Relaxed structures from a DFT study of the reaction N-H* + Si(nPr)Cl3 → N-Si(nPr)Cl2* + HCl (first ligand exchange) on β-Si3N4(0001) with 6.0 NH2 and 6.0 NH per nm²

They can include metastable forms and reference structures, such as a clean host or a free molecule. Learned potentials proposed many of the starting structures, and made any amorphous part.

A slab (C3Cl2H51N69Si46), relaxed in r2SCAN+rVV10 with the first 60 atoms held:
171
Lattice="13.1581 0 0 -6.5791 11.3953 0 0 0 30" pbc="T T F"
H 10.907 0.976 6
H 6.859 1.361 6
H 1.971 1.461 6
H 4.328 4.775 6
H 0.28 5.159 6
H 8.55 5.26 6
H -2.251 8.573 6
H 6.859 8.958 6
H 1.971 9.058 6
H 4.546 1.866 6.36
H -0.657 2.727 6.36
H 9.269 3.005 6.359
H -2.033 5.664 6.36
H 5.922 6.525 6.36
H 2.689 6.803 6.359
H 4.546 9.463 6.36
H -0.657 10.323 6.36
H -3.89 10.602 6.359
N 8.772 0 7.197
Si 10.487 0.212 7.197
Si 7.731 1.379 7.197
Si 1.52 2.207 7.197
N -0.203 2.392 7.197
N 4.609 2.426 7.197
N 8.752 2.779 7.197
N 2.193 3.798 7.197
Si 3.908 4.011 7.197
Si 1.152 5.177 7.197
Si 8.099 6.006 7.197
N -1.97 6.225 7.197
N 6.376 6.191 7.197
N 2.173 6.577 7.197
N -4.386 7.597 7.197
Si -2.672 7.809 7.197
Si 7.731 8.975 7.197
Si 1.52 9.804 7.197
N -0.203 9.989 7.197
N 4.609 10.023 7.197
N -4.406 10.375 7.197
N 4.386 0 8.649
N 10.985 1.02 8.649
N 1.97 1.372 8.649
N 6.783 1.406 8.649
Si 5.059 1.591 8.649
Si -1.152 2.42 8.649
Si 9.251 3.586 8.649
N -2.193 3.799 8.649
N 4.406 4.818 8.649
N 0.203 5.205 8.649
N 8.549 5.171 8.649
Si -1.52 5.389 8.649
Si 5.427 6.218 8.649
Si 2.672 7.384 8.649
N 4.386 7.597 8.649
N -2.173 8.617 8.649
N 1.97 8.969 8.649
N 6.782 9.003 8.649
Si 5.059 9.188 8.649
Si -1.152 10.017 8.649
Si -3.908 11.183 8.649
Si 10.491 0.201 10.103
Si 7.739 1.391 10.1
Si 1.504 2.207 10.102
N -0.221 2.392 10.096
N 4.613 2.413 10.089
N 8.762 2.791 10.093
N 2.191 3.799 10.131
Si 3.912 3.997 10.098
Si 1.158 5.19 10.104
Si 8.086 6.007 10.102
N -1.962 6.211 10.094
N 6.36 6.191 10.094
N 2.182 6.593 10.098
N -4.386 7.598 10.131
Si -2.665 7.797 10.103
Si 7.739 8.987 10.101
Si 1.505 9.802 10.107
N -0.219 9.984 10.096
N 4.615 10.009 10.095
N -4.4 10.389 10.093
N 2.192 11.392 10.133
N 6.793 1.425 11.547
Si 5.074 1.579 11.544
N 10.986 1.003 11.558
N 1.946 1.374 11.556
Si -1.166 2.408 11.558
Si 9.247 3.603 11.555
N -2.192 3.8 11.647
N 4.409 4.8 11.552
N 0.217 5.229 11.56
N 8.531 5.176 11.556
Si -1.506 5.387 11.558
Si 5.418 6.204 11.555
Si 2.671 7.401 11.557
N -2.167 8.595 11.559
N 1.944 8.971 11.575
N 6.795 9.018 11.555
Si 5.076 9.187 11.555
Si -1.166 10.002 11.556
Si -3.913 11.199 11.554
N -2.195 11.39 11.637
N 4.388 7.598 11.655
N -0.162 2.419 12.94
N 4.54 2.435 12.915
N 8.751 2.73 12.934
N -2.02 6.25 12.938
N 6.423 6.22 12.937
N -0.165 10.031 12.942
N 4.556 10.058 12.933
N -4.4 10.321 12.937
Si 10.469 0.238 13.028
Si 7.709 1.378 13.02
Si 1.532 2.206 13.021
Si 3.893 4.005 13.003
Si 1.14 5.158 13.025
Si 8.119 6.006 13.022
N 2.199 6.516 12.954
Si -2.68 7.823 13.026
Si 7.728 8.961 13.015
Si 1.525 9.833 13.029
N 8.762 0.014 13.185
N 2.189 3.798 13.178
N -4.387 7.597 13.184
H 4.134 1.803 13.604
H 9.498 2.693 13.625
H -0.507 3.085 13.63
H -2.419 5.616 13.63
H 3.005 6.369 13.568
H 6.086 6.898 13.62
H 4.211 9.422 13.646
H -3.642 10.272 13.617
H -0.514 10.71 13.619
H 1.895 7.921 14.18
N 10.903 1.119 14.44
N 6.681 1.327 14.392
N 2.097 1.378 14.427
N 4.359 4.889 14.405
N 0.144 5.104 14.433
N 8.671 5.177 14.432
N -2.24 8.724 14.431
N 2.002 8.919 14.432
N 6.722 8.91 14.425
H 6.009 2.069 14.511
H 5.341 5.093 14.523
H 1.799 0.423 14.561
H 11.873 1.331 14.614
H 8.357 4.228 14.578
H -0.502 5.87 14.565
H -1.259 8.916 14.574
H 6.11 9.702 14.567
H 10.402 0.872 15.283
H 7.106 1.044 15.261
H 2.039 1.909 15.285
H 3.933 4.583 15.268
H 0.656 4.928 15.287
H 8.633 5.717 15.285
H -2.664 8.394 15.288
H 7.236 8.698 15.27
H 4.436 7.261 15.417
Si 2.116 9.111 16.102
C 4.249 7.292 16.493
H 4.471 9.444 16.571
H 3.465 6.551 16.685
Cl 1.739 11.042 16.749
H 5.889 5.922 16.901
C 3.744 8.68 16.875
Cl 0.683 7.904 17.003
H 6.304 7.628 17.09
C 5.513 6.89 17.241
H 3.631 8.775 17.961
H 5.33 6.821 18.316

A slab (C3Cl2H51N69Si46), relaxed in r2SCAN+rVV10 with the first 60 atoms held:
171
Lattice="13.1581 0 0 -6.5791 11.3953 0 0 0 30" pbc="T T F"
H 10.907 0.976 6
H 6.859 1.361 6
H 1.971 1.461 6
H 4.328 4.775 6
H 0.28 5.159 6
H 8.55 5.26 6
H -2.251 8.573 6
H 6.859 8.958 6
H 1.971 9.058 6
H 4.546 1.866 6.36
H -0.657 2.727 6.36
H 9.269 3.005 6.359
H -2.033 5.664 6.36
H 5.922 6.525 6.36
H 2.689 6.803 6.359
H 4.546 9.463 6.36
H -0.657 10.323 6.36
H -3.89 10.602 6.359
N 8.772 0 7.197
Si 10.487 0.212 7.197
Si 7.731 1.379 7.197
Si 1.52 2.207 7.197
N -0.203 2.392 7.197
N 4.609 2.426 7.197
N 8.752 2.779 7.197
N 2.193 3.798 7.197
Si 3.908 4.011 7.197
Si 1.152 5.177 7.197
Si 8.099 6.006 7.197
N -1.97 6.225 7.197
N 6.376 6.191 7.197
N 2.173 6.577 7.197
N -4.386 7.597 7.197
Si -2.672 7.809 7.197
Si 7.731 8.975 7.197
Si 1.52 9.804 7.197
N -0.203 9.989 7.197
N 4.609 10.023 7.197
N -4.406 10.375 7.197
N 4.386 0 8.649
N 10.985 1.02 8.649
N 1.97 1.372 8.649
N 6.783 1.406 8.649
Si 5.059 1.591 8.649
Si -1.152 2.42 8.649
Si 9.251 3.586 8.649
N -2.193 3.799 8.649
N 4.406 4.818 8.649
N 0.203 5.205 8.649
N 8.549 5.171 8.649
Si -1.52 5.389 8.649
Si 5.427 6.218 8.649
Si 2.672 7.384 8.649
N 4.386 7.597 8.649
N -2.173 8.617 8.649
N 1.97 8.969 8.649
N 6.782 9.003 8.649
Si 5.059 9.188 8.649
Si -1.152 10.017 8.649
Si -3.908 11.183 8.649
Si 10.491 0.2 10.102
Si 7.738 1.39 10.103
Si 1.505 2.208 10.102
N -0.219 2.391 10.093
N 4.619 2.414 10.094
N 8.761 2.791 10.093
N 2.193 3.799 10.131
Si 3.914 3.998 10.101
Si 1.159 5.189 10.1
Si 8.087 6.007 10.102
N -1.962 6.212 10.094
N 6.361 6.191 10.094
N 2.182 6.591 10.095
N -4.385 7.597 10.131
Si -2.664 7.798 10.103
Si 7.738 8.987 10.102
Si 1.504 9.802 10.105
N -0.22 9.987 10.095
N 4.615 10.009 10.096
N -4.399 10.389 10.094
N 2.192 11.391 10.135
N 4.384 0.001 11.643
N 10.985 1.003 11.555
N 1.953 1.376 11.554
N 6.797 1.42 11.556
Si 5.079 1.585 11.554
Si -1.165 2.406 11.554
Si 9.246 3.6 11.555
N -2.192 3.798 11.645
N 4.41 4.804 11.555
N 0.215 5.225 11.553
N 8.531 5.174 11.555
Si -1.507 5.385 11.555
Si 5.419 6.207 11.555
Si 2.672 7.399 11.553
N -2.166 8.599 11.559
N 1.942 8.967 11.57
N 6.796 9.016 11.557
Si 5.077 9.188 11.558
Si -1.167 10.008 11.556
Si -3.913 11.199 11.555
N 4.388 7.599 11.653
N -0.153 2.423 12.929
N 4.563 2.45 12.934
N 8.755 2.724 12.934
N -2.022 6.249 12.937
N 6.422 6.219 12.938
N 2.197 6.504 12.944
N -0.165 10.037 12.938
N 4.56 10.061 12.936
N -4.406 10.324 12.937
Si 10.474 0.241 13.028
Si 7.717 1.371 13.029
Si 1.539 2.204 13.019
Si 3.901 4.018 13.014
Si 1.141 5.146 13.012
Si 8.118 6.006 13.019
Si -2.68 7.826 13.024
Si 7.725 8.961 13.021
Si 1.523 9.823 13.025
N 8.768 0.001 13.205
N 2.197 3.794 13.182
N -4.386 7.597 13.182
H 4.162 1.817 13.625
H 9.509 2.678 13.62
H -0.497 3.092 13.617
H -2.453 5.616 13.611
H 3.001 6.365 13.563
H 6.088 6.904 13.615
H -3.652 10.285 13.623
H -0.511 10.712 13.62
H 4.254 9.432 13.671
H 1.859 7.871 14.136
N 10.911 1.17 14.411
N 6.713 1.317 14.42
N 2.096 1.377 14.429
N 4.333 4.931 14.422
N 0.127 5.078 14.403
N 8.679 5.174 14.424
N -2.239 8.724 14.43
N 1.95 8.864 14.41
N 6.727 8.885 14.427
H 11.894 1.366 14.538
H 5.314 5.143 14.545
H -0.568 5.801 14.512
H 1.782 0.428 14.57
H 6.06 2.067 14.581
H 8.375 4.222 14.563
H -1.266 8.95 14.579
H 6.088 9.643 14.616
H 10.498 0.835 15.271
H 7.144 0.987 15.272
H 2.036 1.915 15.282
H 3.926 4.578 15.277
H 0.595 4.868 15.272
H 8.624 5.709 15.28
H -2.688 8.435 15.287
H 7.202 8.598 15.271
Si 2.16 9.052 16.063
H 2.547 6.695 16.357
H 0.016 6.938 16.389
Cl 4.013 9.867 16.548
Cl 0.802 10.39 16.881
C 2.034 7.442 16.979
C 0.612 6.976 17.305
H 1.106 4.858 17.391
H 2.62 7.524 17.9
H 0.129 7.715 17.949
C 0.6 5.617 17.995
H -0.416 5.269 18.186
H 1.126 5.664 18.951

A slab (C3Cl2H51N69Si46), relaxed in r2SCAN+rVV10 with the first 60 atoms held:
171
Lattice="13.1581 0 0 -6.5791 11.3953 0 0 0 30" pbc="T T F"
H 10.907 0.976 6
H 6.859 1.361 6
H 1.971 1.461 6
H 4.328 4.775 6
H 0.28 5.159 6
H 8.55 5.26 6
H -2.251 8.573 6
H 6.859 8.958 6
H 1.971 9.058 6
H 4.546 1.866 6.36
H -0.657 2.727 6.36
H 9.268 3.005 6.359
H -2.033 5.664 6.36
H 5.922 6.525 6.36
H 2.69 6.803 6.359
H 4.546 9.463 6.36
H -0.657 10.323 6.36
H -3.89 10.602 6.359
N 8.772 0 7.197
Si 10.487 0.212 7.197
Si 7.731 1.378 7.197
Si 1.52 2.207 7.197
N -0.203 2.392 7.197
N 4.609 2.426 7.197
N 8.752 2.779 7.197
N 2.193 3.798 7.197
Si 3.908 4.011 7.197
Si 1.152 5.177 7.197
Si 8.099 6.006 7.197
N -1.97 6.225 7.197
N 6.376 6.19 7.197
N 2.173 6.577 7.197
N -4.386 7.597 7.197
Si -2.672 7.809 7.197
Si 7.731 8.975 7.197
Si 1.52 9.804 7.197
N -0.203 9.989 7.197
N 4.609 10.023 7.197
N -4.406 10.375 7.197
N 4.386 0 8.649
N 10.985 1.02 8.649
N 1.97 1.372 8.649
N 6.782 1.406 8.649
Si 5.059 1.591 8.649
Si -1.152 2.42 8.649
Si 9.251 3.586 8.649
N -2.193 3.798 8.649
N 4.406 4.818 8.649
N 0.203 5.205 8.649
N 8.549 5.171 8.649
Si -1.52 5.39 8.649
Si 5.427 6.218 8.649
Si 2.672 7.384 8.649
N 4.386 7.597 8.649
N -2.173 8.617 8.649
N 1.97 8.969 8.649
N 6.782 9.003 8.649
Si 5.059 9.188 8.649
Si -1.152 10.017 8.649
Si -3.908 11.183 8.649
Si 10.492 0.201 10.104
Si 7.739 1.39 10.102
Si 1.504 2.207 10.103
N -0.22 2.391 10.095
N 4.616 2.413 10.091
N 8.763 2.791 10.093
N 2.192 3.799 10.133
Si 3.914 3.997 10.1
Si 1.158 5.19 10.102
Si 8.087 6.007 10.102
N -1.96 6.212 10.095
N 6.361 6.191 10.093
N 2.182 6.592 10.096
N -4.386 7.598 10.131
Si -2.665 7.798 10.104
Si 7.737 8.987 10.103
Si 1.504 9.802 10.107
N -0.22 9.986 10.095
N 4.615 10.008 10.097
N -4.402 10.39 10.094
N 2.192 11.392 10.137
Si 5.077 1.579 11.547
N 10.986 1 11.56
N 1.948 1.377 11.557
N 6.796 1.423 11.552
Si -1.165 2.406 11.557
Si 9.251 3.602 11.553
N -2.189 3.8 11.646
N 4.413 4.801 11.553
N 0.22 5.23 11.56
N 8.533 5.175 11.554
Si -1.504 5.388 11.558
Si 5.42 6.206 11.553
Si 2.673 7.401 11.553
N -2.167 8.598 11.559
N 1.938 8.967 11.574
N 6.794 9.018 11.559
Si 5.076 9.187 11.56
Si -1.171 10.007 11.553
Si -3.917 11.2 11.555
N -2.2 11.394 11.635
N 4.388 7.598 11.65
N -0.153 2.428 12.934
N 4.548 2.437 12.921
N 8.763 2.722 12.928
N 6.426 6.224 12.933
N -2.017 6.253 12.94
N 2.208 6.508 12.947
N -0.172 10.046 12.936
N 4.549 10.053 12.938
N -4.408 10.325 12.938
Si 10.469 0.236 13.032
Si 7.716 1.376 13.025
Si 1.538 2.208 13.023
Si 3.905 4.008 13.008
Si 1.147 5.153 13.021
Si 8.121 6.008 13.019
Si -2.68 7.827 13.027
Si 7.723 8.962 13.024
Si 1.514 9.823 13.029
N 8.761 0.001 13.21
N 2.199 3.798 13.187
N -4.386 7.598 13.185
H 4.153 1.805 13.615
H 9.512 2.68 13.619
H -0.502 3.092 13.623
H -2.434 5.619 13.622
H 3.018 6.372 13.557
H 6.087 6.903 13.614
H -3.653 10.284 13.622
H -0.52 10.722 13.616
H 4.234 9.424 13.67
H 1.837 7.873 14.157
N 10.915 1.151 14.421
N 2.095 1.38 14.432
N 6.705 1.353 14.408
N 4.384 4.898 14.409
N 0.148 5.103 14.425
N 8.677 5.173 14.424
N -2.246 8.731 14.429
N 1.918 8.867 14.426
N 6.722 8.89 14.431
H 11.897 1.35 14.544
H 6.051 2.108 14.542
H 5.369 5.109 14.492
H 1.781 0.431 14.574
H 8.374 4.22 14.564
H -0.53 5.841 14.553
H -1.279 8.974 14.585
H 6.089 9.655 14.615
H 10.502 0.813 15.28
H 7.123 1.044 15.273
H 2.041 1.919 15.285
H 4.015 4.528 15.274
H 0.632 4.883 15.284
H 8.638 5.706 15.281
H -2.704 8.458 15.287
H 7.204 8.612 15.275
H 2.733 6.2 15.802
Si 1.896 9.1 16.09
Cl 0.401 10.393 16.717
H 0.633 7.171 16.788
Cl 3.663 9.975 16.751
C 2.678 6.459 16.861
H 3.668 6.849 17.12
C 1.627 7.547 17.064
H 1.416 4.781 17.432
H 3.148 4.435 17.525
C 2.392 5.208 17.683
H 1.563 7.832 18.12
H 2.375 5.437 18.751

A slab (C3Cl2H51N69Si46), relaxed in r2SCAN+rVV10 with the first 60 atoms held:
171
Lattice="13.1581 0 0 -6.5791 11.3953 0 0 0 30" pbc="T T F"
H 10.907 0.976 6
H 6.859 1.361 6
H 1.971 1.461 6
H 4.328 4.775 6
H 0.28 5.159 6
H 8.55 5.26 6
H -2.251 8.573 6
H 6.859 8.958 6
H 1.971 9.058 6
H 4.546 1.866 6.36
H -0.657 2.727 6.36
H 9.268 3.005 6.359
H -2.033 5.664 6.36
H 5.922 6.525 6.36
H 2.69 6.803 6.359
H 4.546 9.463 6.36
H -0.657 10.323 6.36
H -3.89 10.602 6.359
N 8.772 0 7.197
Si 10.487 0.212 7.197
Si 7.731 1.378 7.197
Si 1.52 2.207 7.197
N -0.203 2.392 7.197
N 4.609 2.426 7.197
N 8.752 2.779 7.197
N 2.193 3.798 7.197
Si 3.908 4.011 7.197
Si 1.152 5.177 7.197
Si 8.099 6.006 7.197
N -1.97 6.225 7.197
N 6.376 6.19 7.197
N 2.173 6.577 7.197
N -4.386 7.597 7.197
Si -2.672 7.809 7.197
Si 7.731 8.975 7.197
Si 1.52 9.804 7.197
N -0.203 9.989 7.197
N 4.609 10.023 7.197
N -4.406 10.375 7.197
N 4.386 0 8.649
N 10.985 1.02 8.649
N 1.97 1.372 8.649
N 6.782 1.406 8.649
Si 5.059 1.591 8.649
Si -1.152 2.42 8.649
Si 9.251 3.586 8.649
N -2.193 3.798 8.649
N 4.406 4.818 8.649
N 0.203 5.205 8.649
N 8.549 5.171 8.649
Si -1.52 5.39 8.649
Si 5.427 6.218 8.649
Si 2.672 7.384 8.649
N 4.386 7.597 8.649
N -2.173 8.617 8.649
N 1.97 8.969 8.649
N 6.782 9.003 8.649
Si 5.059 9.188 8.649
Si -1.152 10.017 8.649
Si -3.908 11.183 8.649
Si 10.492 0.201 10.102
Si 7.738 1.39 10.105
Si 1.505 2.208 10.102
N -0.22 2.391 10.095
N 4.619 2.413 10.096
N 8.76 2.791 10.094
N 2.193 3.799 10.131
Si 3.914 3.998 10.102
Si 1.158 5.188 10.102
Si 8.086 6.007 10.102
N -1.963 6.212 10.094
N 6.361 6.191 10.094
N 2.181 6.59 10.094
N -4.386 7.598 10.13
Si -2.665 7.798 10.103
Si 7.738 8.988 10.102
Si 1.504 9.803 10.104
N -0.219 9.988 10.096
N 4.615 10.01 10.095
N -4.399 10.39 10.095
N 2.193 11.393 10.137
Si 2.673 7.398 11.549
N 4.384 0.002 11.646
N 10.989 1.001 11.557
N 1.952 1.377 11.556
N 6.798 1.418 11.56
Si 5.079 1.587 11.558
Si -1.164 2.41 11.557
Si 9.245 3.602 11.556
N -2.194 3.799 11.648
N 4.411 4.802 11.555
N 0.215 5.225 11.556
N 8.531 5.175 11.555
Si -1.507 5.387 11.556
Si 5.419 6.205 11.555
N 4.389 7.598 11.649
N -2.169 8.6 11.557
N 1.946 8.969 11.565
N 6.794 9.019 11.557
Si 5.077 9.186 11.555
Si -1.167 10.007 11.556
Si -3.913 11.2 11.556
N -0.151 2.431 12.933
N 4.568 2.454 12.937
N 8.751 2.724 12.936
N 6.423 6.218 12.936
N -2.021 6.253 12.936
N 2.2 6.508 12.94
N -0.163 10.031 12.937
N 4.554 10.053 12.936
N -4.406 10.323 12.938
Si 10.474 0.236 13.025
Si 7.716 1.369 13.034
Si 1.541 2.21 13.02
Si 3.902 4.022 13.019
Si 1.142 5.154 13.019
Si 8.118 6.006 13.021
Si -2.683 7.827 13.023
Si 7.725 8.96 13.019
Si 1.525 9.819 13.02
N 8.77 0 13.213
N 2.197 3.8 13.179
N 8.77 7.597 13.181
H 4.165 1.822 13.628
H 9.502 2.694 13.625
H -0.489 3.109 13.616
H -2.428 5.62 13.624
H 3.001 6.375 13.564
H 6.078 6.886 13.624
H 4.191 9.411 13.635
H -3.648 10.276 13.619
H -0.517 10.692 13.628
H 1.866 7.869 14.109
N 10.933 1.157 14.405
N 6.721 1.307 14.432
N 2.101 1.382 14.427
N 4.332 4.941 14.415
N 0.141 5.102 14.423
N 8.676 5.176 14.428
N -2.254 8.73 14.426
N 1.983 8.858 14.39
N 6.72 8.903 14.429
H 11.91 1.385 14.522
H -0.522 5.858 14.532
H 1.797 0.43 14.569
H 6.055 2.043 14.609
H 8.357 4.23 14.577
H 5.306 5.147 14.579
H -1.282 8.944 14.595
H 6.104 9.691 14.571
H 7.121 0.932 15.279
H 10.5 0.894 15.276
H 2.055 1.919 15.281
H 3.844 4.71 15.268
H 0.659 4.965 15.281
H 8.646 5.717 15.28
H -2.705 8.431 15.279
H 7.224 8.682 15.278
H 4.166 10.091 16.027
Si 1.988 9.06 16.057
C 3.344 10.134 16.75
H 2.965 11.164 16.734
Cl 0.185 9.84 16.754
Cl 2.153 7.164 16.878
H 4.253 8.783 18.161
C 3.87 9.807 18.153
H 4.725 10.458 18.36
H 2.001 9.277 19.132
C 2.832 9.974 19.254
H 2.415 10.984 19.251
H 3.274 9.795 20.235

A slab (C3Cl3H52N69Si46), relaxed in r2SCAN+rVV10 with the first 60 atoms held:
173
Lattice="13.1581 0 0 -6.5791 11.3953 0 0 0 27.5" pbc="T T F"
H 10.907 0.976 6
H 6.859 1.361 6
H 1.971 1.461 6
H 4.328 4.775 6
H 0.28 5.159 6
H 8.55 5.26 6
H -2.251 8.573 6
H 6.859 8.958 6
H 1.971 9.058 6
H 4.546 1.866 6.36
H -0.657 2.727 6.36
H 9.269 3.005 6.359
H -2.033 5.664 6.36
H 5.922 6.525 6.36
H 2.689 6.803 6.359
H 4.546 9.463 6.36
H -0.657 10.323 6.36
H -3.89 10.602 6.359
N 8.772 0 7.197
Si 10.487 0.212 7.197
Si 7.731 1.379 7.197
Si 1.52 2.207 7.197
N -0.203 2.392 7.197
N 4.609 2.426 7.197
N 8.752 2.779 7.197
N 2.193 3.798 7.197
Si 3.908 4.011 7.197
Si 1.152 5.177 7.197
Si 8.099 6.006 7.197
N -1.97 6.225 7.197
N 6.376 6.191 7.197
N 2.173 6.577 7.197
N -4.386 7.597 7.197
Si -2.672 7.809 7.197
Si 7.731 8.975 7.197
Si 1.52 9.804 7.197
N -0.203 9.989 7.197
N 4.609 10.023 7.197
N -4.406 10.375 7.197
N 4.386 0 8.649
N 10.985 1.02 8.649
N 1.97 1.372 8.649
N 6.783 1.406 8.649
Si 5.059 1.591 8.649
Si -1.152 2.42 8.649
Si 9.251 3.586 8.649
N -2.193 3.799 8.649
N 4.406 4.818 8.649
N 0.203 5.205 8.649
N 8.549 5.171 8.649
Si -1.52 5.389 8.649
Si 5.427 6.218 8.649
Si 2.672 7.384 8.649
N 4.386 7.597 8.649
N -2.173 8.617 8.649
N 1.97 8.969 8.649
N 6.782 9.003 8.649
Si 5.059 9.188 8.649
Si -1.152 10.017 8.649
Si -3.908 11.183 8.649
N 8.772 0.001 10.129
Si 10.493 0.2 10.101
Si 7.738 1.39 10.101
Si 1.506 2.208 10.101
N -0.218 2.392 10.094
N 4.618 2.412 10.096
N 8.759 2.793 10.095
N 2.193 3.798 10.13
Si 3.914 3.999 10.102
Si 1.159 5.189 10.102
Si 8.084 6.006 10.102
N -1.961 6.212 10.094
N 6.359 6.19 10.095
N 2.181 6.591 10.095
N -4.386 7.596 10.131
Si -2.665 7.797 10.101
Si 7.739 8.987 10.102
Si 1.506 9.805 10.101
N -0.219 9.989 10.095
N 4.618 10.01 10.094
N -4.397 10.389 10.095
N 10.991 1.004 11.554
N 1.952 1.376 11.556
N 6.795 1.418 11.557
Si 5.075 1.587 11.558
Si -1.164 2.409 11.554
Si 9.246 3.603 11.556
N -2.194 3.799 11.647
N 4.411 4.8 11.558
N 0.216 5.217 11.556
N 8.53 5.175 11.557
Si -1.503 5.385 11.555
Si 5.415 6.207 11.557
Si 2.666 7.401 11.557
N 4.386 7.598 11.65
N -2.169 8.599 11.556
N 1.953 8.974 11.553
N 6.796 9.015 11.556
Si 5.076 9.184 11.555
Si -1.162 10.004 11.557
Si -3.912 11.198 11.557
N 4.387 0 11.654
N -0.16 2.421 12.936
N 4.566 2.453 12.942
N 8.754 2.726 12.939
N -2.018 6.249 12.937
N 6.42 6.217 12.939
N 2.17 6.526 12.937
N -0.154 10.011 12.939
N 4.57 10.052 12.937
N -4.404 10.32 12.938
Si 10.481 0.228 13.018
Si 7.729 1.361 13.016
Si 1.533 2.21 13.017
Si 3.897 4.026 13.022
Si 1.144 5.162 13.021
Si 8.114 6.006 13.02
Si -2.685 7.82 13.015
Si 7.722 8.959 13.02
Si 1.543 9.805 13.018
N 8.777 0 13.176
N 2.193 3.798 13.183
N 8.77 7.596 13.184
H 4.141 1.821 13.621
H 9.512 2.679 13.619
H -0.501 3.094 13.622
H -2.43 5.616 13.621
H 2.919 6.494 13.627
H 6.079 6.892 13.623
H 4.155 9.416 13.617
H -3.652 10.28 13.624
H -0.492 10.689 13.621
N 10.912 1.128 14.43
N 6.738 1.289 14.437
N 2.09 1.376 14.423
N 4.334 4.927 14.431
N 0.145 5.092 14.431
N 8.677 5.175 14.428
N -2.233 8.718 14.426
N 6.723 8.89 14.429
N 2.112 8.987 14.421
H -1.243 8.886 14.539
H 1.774 0.426 14.559
H 11.89 1.33 14.579
H 6.084 2.048 14.571
H 8.369 4.223 14.561
H 5.313 5.132 14.573
H -0.515 5.844 14.57
H 1.813 8.048 14.627
H 6.058 9.637 14.57
H 2.247 9.546 15.249
H 10.463 0.812 15.278
H 7.274 1.115 15.278
H 2.037 1.911 15.278
H 3.891 4.616 15.284
H 0.643 4.879 15.284
H 8.611 5.709 15.284
H -2.644 8.365 15.28
H 7.215 8.664 15.283
H 4.431 0.505 15.802
H -0.331 10.159 16.179
C 4.25 0.535 16.877
H 3.904 1.538 17.136
H -3.137 11.228 17.096
C -0.549 10.184 17.254
H -1.313 9.419 17.434
H 6.285 0.923 17.465
Cl 1.479 7.729 17.648
Cl 2.551 10.869 17.594
C 5.51 0.173 17.652
Si 0.982 9.652 18.126
H 5.313 0.198 18.728
Cl 0.778 9.768 20.152
